Relaxed structures from a DFT study of Al(C2H5)Br2 adsorbed on Al-terminated Al3Ti(110)

They can include metastable forms and reference structures, such as a clean host or a free molecule. Learned potentials proposed many of the starting structures, and made any amorphous part.

A slab (Al67Br2C2H5Ti18), relaxed in rev-vdW-DF2 with the first 48 atoms held:
94
Lattice="10.842 0 0 -2.7105 12.9145 0 0 0 27.5" pbc="T T F"
Al 1.355 2.152 6
Al 4.066 2.152 6
Al 6.776 2.152 6
Al 9.487 2.152 6
Al -1.355 6.457 6
Al 1.355 6.457 6
Al 4.066 6.457 6
Al 6.776 6.457 6
Al -1.355 10.762 6
Al 1.355 10.762 6
Al 4.066 10.762 6
Al 6.776 10.762 6
Al 0 0 7.355
Ti 2.711 0 7.355
Al 5.421 0 7.355
Ti 8.132 0 7.355
Ti 0 4.305 7.355
Al 2.71 4.305 7.355
Ti 5.421 4.305 7.355
Al 8.132 4.305 7.355
Al 0 8.61 7.355
Ti 2.711 8.61 7.355
Al 5.421 8.61 7.355
Ti 8.131 8.61 7.355
Al 1.355 2.152 8.71
Al 4.066 2.152 8.71
Al 6.776 2.152 8.71
Al 9.487 2.152 8.71
Al -1.355 6.457 8.71
Al 1.355 6.457 8.71
Al 4.066 6.457 8.71
Al 6.776 6.457 8.71
Al -1.355 10.762 8.71
Al 1.355 10.762 8.71
Al 4.066 10.762 8.71
Al 6.776 10.762 8.71
Ti 0 0 10.066
Al 2.711 0 10.066
Ti 5.421 0 10.066
Al 8.132 0 10.066
Al 0 4.305 10.066
Ti 2.71 4.305 10.066
Al 5.421 4.305 10.066
Ti 8.132 4.305 10.066
Ti 0 8.61 10.066
Al 2.711 8.61 10.066
Ti 5.421 8.61 10.066
Al 8.131 8.61 10.066
Al 1.358 2.149 11.41
Al 4.07 2.151 11.41
Al 6.781 2.158 11.407
Al 9.49 2.153 11.409
Al 1.353 6.458 11.385
Al 4.066 6.457 11.399
Al 6.774 6.46 11.379
Al 9.48 6.462 11.428
Al -1.361 10.754 11.429
Al 1.353 10.758 11.378
Al 4.064 10.764 11.407
Al 6.774 10.761 11.38
Ti 8.132 0.008 12.779
Ti 0.01 4.311 12.776
Ti 5.421 4.307 12.775
Ti 2.701 8.61 12.769
Ti 8.101 8.609 12.828
Ti 0.012 12.903 12.774
Al 5.386 8.613 12.925
Al 5.43 0.018 12.961
Al 2.716 4.283 12.963
Al 8.141 4.336 12.974
Al -0.013 8.611 12.967
Al -2.701 12.895 12.985
Al 1.378 6.447 14.024
Al 4.053 6.449 14.046
Al 6.73 6.451 13.992
Al 1.385 10.771 14.013
Al 6.729 10.776 13.997
Al 1.359 2.144 14.067
Al 4.066 2.147 14.067
Al 6.783 2.159 14.062
Al 9.497 2.169 14.064
Al 4.058 10.762 14.06
Al -1.334 6.448 14.182
Al -1.334 10.773 14.178
Al 7.982 8.634 15.619
H 4.792 8.058 16.313
Br -1.227 10.465 16.641
Br 9.343 6.643 16.67
C 6.665 8.878 17.098
H 6.317 9.927 17.066
H 5.778 6.873 17.203
C 5.465 7.93 17.178
H 7.274 8.8 18.016
H 4.857 8.108 18.081

A slab (Al67Br2C2H5Ti18), relaxed in rev-vdW-DF2 with the first 48 atoms held:
94
Lattice="10.842 0 0 -2.7105 12.9145 0 0 0 27.5" pbc="T T F"
Al 1.355 2.152 6
Al 4.066 2.152 6
Al 6.776 2.152 6
Al 9.487 2.152 6
Al -1.355 6.457 6
Al 1.355 6.457 6
Al 4.066 6.457 6
Al 6.776 6.457 6
Al -1.355 10.762 6
Al 1.355 10.762 6
Al 4.066 10.762 6
Al 6.776 10.762 6
Al 0 0 7.355
Ti 2.711 0 7.355
Al 5.421 0 7.355
Ti 8.132 0 7.355
Ti 0 4.305 7.355
Al 2.71 4.305 7.355
Ti 5.421 4.305 7.355
Al 8.132 4.305 7.355
Al 0 8.61 7.355
Ti 2.711 8.61 7.355
Al 5.421 8.61 7.355
Ti 8.131 8.61 7.355
Al 1.355 2.152 8.71
Al 4.066 2.152 8.71
Al 6.776 2.152 8.71
Al 9.487 2.152 8.71
Al -1.355 6.457 8.71
Al 1.355 6.457 8.71
Al 4.066 6.457 8.71
Al 6.776 6.457 8.71
Al -1.355 10.762 8.71
Al 1.355 10.762 8.71
Al 4.066 10.762 8.71
Al 6.776 10.762 8.71
Ti 0 0 10.066
Al 2.711 0 10.066
Ti 5.421 0 10.066
Al 8.132 0 10.066
Al 0 4.305 10.066
Ti 2.71 4.305 10.066
Al 5.421 4.305 10.066
Ti 8.132 4.305 10.066
Ti 0 8.61 10.066
Al 2.711 8.61 10.066
Ti 5.421 8.61 10.066
Al 8.131 8.61 10.066
Al 1.354 2.151 11.407
Al 4.064 2.154 11.377
Al 6.77 2.159 11.429
Al 9.484 2.154 11.38
Al 1.354 6.459 11.405
Al 4.064 6.457 11.376
Al 6.769 6.452 11.429
Al 9.484 6.455 11.384
Al -1.351 10.76 11.41
Al 1.36 10.767 11.407
Al 4.07 10.762 11.409
Al 6.779 10.759 11.41
Ti 2.711 -0.001 12.777
Ti 8.141 0.006 12.777
Ti -0.009 4.305 12.771
Ti 5.393 4.304 12.819
Ti 2.711 8.615 12.778
Ti 8.142 8.598 12.776
Al 2.677 4.302 12.922
Al 5.432 0.026 12.981
Al 8.119 4.305 12.967
Al 0.007 8.624 12.959
Al 5.431 8.584 12.981
Al -2.704 12.894 12.965
Al 4.018 2.142 13.988
Al 9.512 2.142 14.018
Al -1.332 6.466 14.022
Al 4.019 6.465 13.989
Al 1.345 2.152 14.06
Al 1.345 6.457 14.057
Al -1.355 10.756 14.066
Al 1.362 10.764 14.061
Al 4.076 10.774 14.064
Al 6.778 10.752 14.066
Al 6.795 2.149 14.183
Al 6.795 6.464 14.18
Al 5.257 4.299 15.611
H 2.901 4.709 16.537
Br 6.781 2.432 16.665
Br 6.678 6.22 16.666
H 3.46 3.079 16.895
C 3.767 4.143 16.93
C 4.06 4.547 18.377
H 4.281 5.621 18.459
H 4.929 4.005 18.782
H 3.206 4.334 19.04

A slab (Al67Br2C2H5Ti18), relaxed in rev-vdW-DF2 with the first 48 atoms held:
94
Lattice="10.842 0 0 -2.7105 12.9145 0 0 0 27.5" pbc="T T F"
Al 1.355 2.152 6
Al 4.066 2.152 6
Al 6.776 2.152 6
Al 9.487 2.152 6
Al -1.355 6.457 6
Al 1.355 6.457 6
Al 4.066 6.457 6
Al 6.776 6.457 6
Al -1.355 10.762 6
Al 1.355 10.762 6
Al 4.066 10.762 6
Al 6.776 10.762 6
Al 0 0 7.355
Ti 2.711 0 7.355
Al 5.421 0 7.355
Ti 8.132 0 7.355
Ti 0 4.305 7.355
Al 2.71 4.305 7.355
Ti 5.421 4.305 7.355
Al 8.132 4.305 7.355
Al 0 8.61 7.355
Ti 2.711 8.61 7.355
Al 5.421 8.61 7.355
Ti 8.131 8.61 7.355
Al 1.355 2.152 8.71
Al 4.066 2.152 8.71
Al 6.776 2.152 8.71
Al 9.487 2.152 8.71
Al -1.355 6.457 8.71
Al 1.355 6.457 8.71
Al 4.066 6.457 8.71
Al 6.776 6.457 8.71
Al -1.355 10.762 8.71
Al 1.355 10.762 8.71
Al 4.066 10.762 8.71
Al 6.776 10.762 8.71
Ti 0 0 10.066
Al 2.711 0 10.066
Ti 5.421 0 10.066
Al 8.132 0 10.066
Al 0 4.305 10.066
Ti 2.71 4.305 10.066
Al 5.421 4.305 10.066
Ti 8.132 4.305 10.066
Ti 0 8.61 10.066
Al 2.711 8.61 10.066
Ti 5.421 8.61 10.066
Al 8.131 8.61 10.066
Al 1.354 2.151 11.408
Al 4.064 2.153 11.378
Al 6.769 2.158 11.428
Al 9.484 2.154 11.383
Al 1.354 6.459 11.405
Al 4.064 6.456 11.374
Al 6.77 6.451 11.431
Al 9.484 6.455 11.382
Al -1.351 10.76 11.41
Al 1.36 10.767 11.407
Al 4.069 10.762 11.409
Al 6.779 10.76 11.41
Ti 2.711 0 12.777
Ti 8.141 0.007 12.777
Ti -0.009 4.306 12.771
Ti 5.393 4.305 12.819
Ti 2.711 8.616 12.778
Ti 8.142 8.598 12.777
Al 2.677 4.306 12.922
Al 5.43 0.03 12.976
Al 8.119 4.308 12.967
Al 0.007 8.627 12.96
Al 5.431 8.589 12.985
Al -2.705 12.897 12.964
Al 4.016 2.145 13.991
Al 9.509 2.143 14.022
Al -1.33 6.467 14.019
Al 4.02 6.469 13.985
Al 1.343 2.152 14.06
Al 1.346 6.457 14.057
Al -1.356 10.757 14.066
Al 1.363 10.766 14.061
Al 4.075 10.777 14.064
Al 6.779 10.755 14.066
Al 6.794 2.149 14.178
Al 6.795 6.465 14.185
Al 5.256 4.314 15.611
H 2.908 3.896 16.551
Br 6.666 2.384 16.666
Br 6.788 6.174 16.666
C 3.767 4.482 16.929
H 3.447 5.541 16.87
C 4.068 4.116 18.385
H 4.306 3.047 18.491
H 4.928 4.682 18.776
H 3.21 4.329 19.043

A slab (Al67Br2C2H5Ti18), relaxed in rev-vdW-DF2 with the first 48 atoms held:
94
Lattice="10.842 0 0 -2.7105 12.9145 0 0 0 27.5" pbc="T T F"
Al 1.355 2.152 6
Al 4.066 2.152 6
Al 6.776 2.152 6
Al 9.487 2.152 6
Al -1.355 6.457 6
Al 1.355 6.457 6
Al 4.066 6.457 6
Al 6.776 6.457 6
Al -1.355 10.762 6
Al 1.355 10.762 6
Al 4.066 10.762 6
Al 6.776 10.762 6
Al 0 0 7.355
Ti 2.711 0 7.355
Al 5.421 0 7.355
Ti 8.132 0 7.355
Ti 0 4.305 7.355
Al 2.71 4.305 7.355
Ti 5.421 4.305 7.355
Al 8.132 4.305 7.355
Al 0 8.61 7.355
Ti 2.711 8.61 7.355
Al 5.421 8.61 7.355
Ti 8.131 8.61 7.355
Al 1.355 2.152 8.71
Al 4.066 2.152 8.71
Al 6.776 2.152 8.71
Al 9.487 2.152 8.71
Al -1.355 6.457 8.71
Al 1.355 6.457 8.71
Al 4.066 6.457 8.71
Al 6.776 6.457 8.71
Al -1.355 10.762 8.71
Al 1.355 10.762 8.71
Al 4.066 10.762 8.71
Al 6.776 10.762 8.71
Ti 0 0 10.066
Al 2.711 0 10.066
Ti 5.421 0 10.066
Al 8.132 0 10.066
Al 0 4.305 10.066
Ti 2.71 4.305 10.066
Al 5.421 4.305 10.066
Ti 8.132 4.305 10.066
Ti 0 8.61 10.066
Al 2.711 8.61 10.066
Ti 5.421 8.61 10.066
Al 8.131 8.61 10.066
Al 1.358 2.149 11.41
Al 4.07 2.15 11.41
Al 6.781 2.157 11.407
Al 9.491 2.152 11.409
Al 1.353 6.459 11.38
Al 4.065 6.456 11.407
Al 6.774 6.459 11.377
Al 9.481 6.464 11.428
Al -1.362 10.757 11.429
Al 1.353 10.76 11.384
Al 4.065 10.764 11.405
Al 6.774 10.761 11.376
Ti 8.133 0.005 12.778
Ti 0.01 4.311 12.777
Ti 5.422 4.304 12.777
Ti 2.702 8.61 12.771
Ti 8.104 8.609 12.821
Ti 0.011 12.903 12.776
Al 5.388 8.607 12.923
Al 5.429 0.014 12.959
Al 2.717 4.284 12.965
Al 8.142 4.33 12.98
Al -0.012 8.61 12.968
Al -2.7 12.889 12.982
Al 1.381 6.446 14.017
Al 6.73 6.447 13.989
Al 1.379 10.771 14.022
Al 6.731 10.769 13.99
Al 1.358 2.142 14.066
Al 4.066 2.146 14.066
Al 6.784 2.154 14.061
Al 9.498 2.164 14.065
Al 4.056 6.456 14.06
Al 4.057 10.762 14.057
Al -1.335 6.452 14.181
Al -1.336 10.769 14.18
Al 7.976 8.602 15.615
H 5.668 9.114 16.604
Br -1.35 6.723 16.663
Br -1.44 10.52 16.668
H 6.11 7.429 16.848
C 6.495 8.463 16.945
C 6.835 8.751 18.41
H 7.137 9.798 18.555
H 7.664 8.119 18.767
H 5.974 8.562 19.071

A slab (Al67Br2C2H5Ti18), relaxed in rev-vdW-DF2 with the first 48 atoms held:
94
Lattice="10.842 0 0 -2.7105 12.9145 0 0 0 27.5" pbc="T T F"
Al 1.355 2.152 6
Al 4.066 2.152 6
Al 6.776 2.152 6
Al 9.487 2.152 6
Al -1.355 6.457 6
Al 1.355 6.457 6
Al 4.066 6.457 6
Al 6.776 6.457 6
Al -1.355 10.762 6
Al 1.355 10.762 6
Al 4.066 10.762 6
Al 6.776 10.762 6
Al 0 0 7.355
Ti 2.711 0 7.355
Al 5.421 0 7.355
Ti 8.132 0 7.355
Ti 0 4.305 7.355
Al 2.71 4.305 7.355
Ti 5.421 4.305 7.355
Al 8.132 4.305 7.355
Al 0 8.61 7.355
Ti 2.711 8.61 7.355
Al 5.421 8.61 7.355
Ti 8.131 8.61 7.355
Al 1.355 2.152 8.71
Al 4.066 2.152 8.71
Al 6.776 2.152 8.71
Al 9.487 2.152 8.71
Al -1.355 6.457 8.71
Al 1.355 6.457 8.71
Al 4.066 6.457 8.71
Al 6.776 6.457 8.71
Al -1.355 10.762 8.71
Al 1.355 10.762 8.71
Al 4.066 10.762 8.71
Al 6.776 10.762 8.71
Ti 0 0 10.066
Al 2.711 0 10.066
Ti 5.421 0 10.066
Al 8.132 0 10.066
Al 0 4.305 10.066
Ti 2.71 4.305 10.066
Al 5.421 4.305 10.066
Ti 8.132 4.305 10.066
Ti 0 8.61 10.066
Al 2.711 8.61 10.066
Ti 5.421 8.61 10.066
Al 8.131 8.61 10.066
Al 1.35 2.149 11.408
Al 4.061 2.152 11.383
Al 6.769 2.152 11.414
Al 9.48 2.154 11.389
Al 1.353 6.459 11.398
Al 4.065 6.457 11.371
Al 9.486 6.454 11.363
Al -1.35 10.762 11.408
Al 1.363 10.767 11.408
Al 4.071 10.759 11.409
Al 6.782 10.76 11.404
Al 6.771 6.455 11.496
Ti 2.711 -0.001 12.779
Ti 8.142 0 12.784
Ti -0.01 4.303 12.769
Ti 5.385 4.298 12.786
Ti 2.711 8.608 12.778
Ti 8.153 8.61 12.758
Al 2.674 4.311 12.908
Al 5.433 0.017 12.982
Al 8.11 4.327 12.98
Al 0.01 8.634 12.957
Al 5.439 8.565 12.986
Al -2.703 12.9 12.967
Al 4.011 2.117 13.993
Al 9.509 2.143 14.026
Al -1.323 6.468 13.983
Al 1.34 6.453 14.048
Al 4.008 6.47 14.009
Al 6.817 2.129 14.146
Al 1.343 2.158 14.065
Al 6.783 10.742 14.055
Al -1.353 10.756 14.065
Al 1.367 10.759 14.065
Al 4.076 10.763 14.061
Al 6.801 6.495 14.371
Al 5.2 4.258 15.387
C 6.933 6.701 16.406
H 6.613 8.866 16.436
H 8.018 6.758 16.613
Br 6.636 2.718 16.706
H 5.145 7.922 16.759
C 6.233 7.957 16.933
Br 3.668 5.063 16.974
H 6.588 5.822 16.979
H 6.386 8.086 18.017
